Relaxed structures: I41/amd ScVO4(101) on P-4m2 AlInAs2(112) [zincblende (110)]

3 cells of ScVO4(101) on 2 of AlInAs2(112), with [1-1-1] along [1-10]; the film is strained by +4.9% and +0.0% in the plane and −2.8% along its normal. The learned potential PET-MAD placed the film on the substrate, for up to three pairs of terminations. DFT then relaxed up to 6 Å on each side of the interface, with the rest of the substrate held and the rest of the film rigid, and the same atoms of each slab alone.

The strained slab of I41/amd ScVO4(101) alone (96 O, 24 Sc and 24 V atoms), relaxed in r2SCAN+rVV10:
144
Lattice="5.8546 0 0 0 16.621 0 0 0 30.24" pbc="T T F"
O 1.894 2.169 7.048
O 0.297 4.439 7.04
O 3.845 7.709 7.049
O 2.249 9.979 7.041
O 4.201 15.519 7.042
O 5.797 13.249 7.05
Sc 2.725 0.306 7.282
Sc 4.675 5.845 7.282
Sc 0.772 11.385 7.282
O 4.534 1.583 7.486
O 0.631 7.124 7.485
O 2.583 12.663 7.485
V 1.613 3.671 7.804
V 3.565 9.211 7.804
V 5.517 14.752 7.804
O 3.073 4.701 7.864
O 5.025 10.241 7.864
O 1.122 15.782 7.863
V 4.46 1.528 9.125
V 0.557 7.069 9.123
V 2.51 12.609 9.123
O 3.02 0.508 9.249
O 4.973 6.048 9.249
O 1.071 11.588 9.249
O 1.31 3.466 9.459
O 3.262 9.006 9.459
O 5.218 14.549 9.461
O 0.007 0.909 9.88
O 4.328 3.054 9.886
O 1.959 6.449 9.88
O 0.426 8.595 9.886
O 3.912 11.99 9.879
O 2.379 14.135 9.884
Sc 3.42 4.945 10.17
Sc 5.373 10.486 10.17
Sc 1.467 16.024 10.168
Sc 0.289 2.745 11.255
Sc 2.24 8.285 11.255
Sc 4.192 13.826 11.255
O 1.822 1.3 11.598
O 5.251 4.661 11.585
O 3.773 6.84 11.597
O 1.347 10.201 11.585
O 5.725 12.38 11.598
O 3.299 15.742 11.585
O 2.352 4.219 11.798
O 4.304 9.759 11.798
O 0.401 15.3 11.798
V 3.174 0.626 12.39
O 4.618 1.601 12.393
V 5.125 6.167 12.39
O 0.715 7.141 12.393
V 1.222 11.707 12.39
O 2.667 12.681 12.393
O 0.66 3.042 13.441
V 2.109 4.013 13.449
O 2.611 8.582 13.441
V 4.06 9.554 13.449
O 4.563 14.123 13.441
V 0.157 15.094 13.449
O 2.855 0.406 14.018
O 4.806 5.947 14.018
O 0.903 11.487 14.018
O 3.467 3.382 14.282
O 1.938 5.478 14.312
O 5.418 8.922 14.282
O 3.889 11.018 14.312
O 1.515 14.463 14.282
O 5.841 16.559 14.312
Sc 5.047 1.949 14.56
Sc 1.144 7.489 14.56
Sc 3.096 13.03 14.56
Sc 3.741 5.186 15.697
Sc 5.693 10.726 15.697
Sc 1.79 16.266 15.697
O 0.992 1.652 15.935
O 2.943 7.192 15.935
O 4.894 12.732 15.935
O 5.324 3.751 15.971
O 1.421 9.291 15.971
O 3.372 14.832 15.971
O 3.981 1.182 16.236
O 0.078 6.722 16.236
O 2.029 12.263 16.236
V 0.825 3.115 16.804
O 2.27 4.089 16.808
V 2.777 8.655 16.804
O 4.221 9.629 16.808
V 4.728 14.196 16.804
O 0.318 15.17 16.808
V 3.663 0.962 17.864
O 4.166 5.53 17.855
V 5.615 6.502 17.864
O 0.263 11.071 17.855
V 1.712 12.042 17.864
O 2.215 16.611 17.855
O 0.506 2.895 18.432
O 2.458 8.435 18.432
O 4.41 13.976 18.432
O 5.01 0.292 18.667
O 3.513 2.461 18.671
O 1.107 5.832 18.667
O 5.464 8.001 18.671
O 3.059 11.373 18.667
O 1.561 13.541 18.671
Sc 2.66 4.4 18.99
Sc 4.611 9.941 18.99
Sc 0.708 15.481 18.99
Sc 5.354 2.176 20.089
Sc 1.45 7.716 20.089
Sc 3.402 13.257 20.089
O 0.972 0.678 20.381
O 4.444 4.072 20.372
O 2.924 6.218 20.381
O 0.541 9.613 20.372
O 4.875 11.758 20.381
O 2.493 15.153 20.372
O 1.61 3.655 20.783
O 3.562 9.195 20.783
O 5.513 14.735 20.783
O 3.807 1.076 21.011
O 5.759 6.616 21.011
O 1.856 12.156 21.011
V 2.369 0.056 21.14
V 4.321 5.596 21.14
V 0.418 11.136 21.14
O 5.711 2.429 22.395
V 1.317 3.456 22.439
O 1.808 7.97 22.395
V 3.268 8.996 22.439
O 3.76 13.51 22.395
V 5.22 14.537 22.439
O 2.301 0.005 22.779
O 4.253 5.545 22.779
O 0.35 11.086 22.779
Sc 4.112 1.283 22.971
Sc 0.209 6.824 22.971
Sc 2.16 12.364 22.971
O 2.627 2.689 23.209
O 1.036 4.955 23.199
O 4.578 8.229 23.209
O 2.987 10.495 23.199
O 0.675 13.77 23.209
O 4.939 16.036 23.199
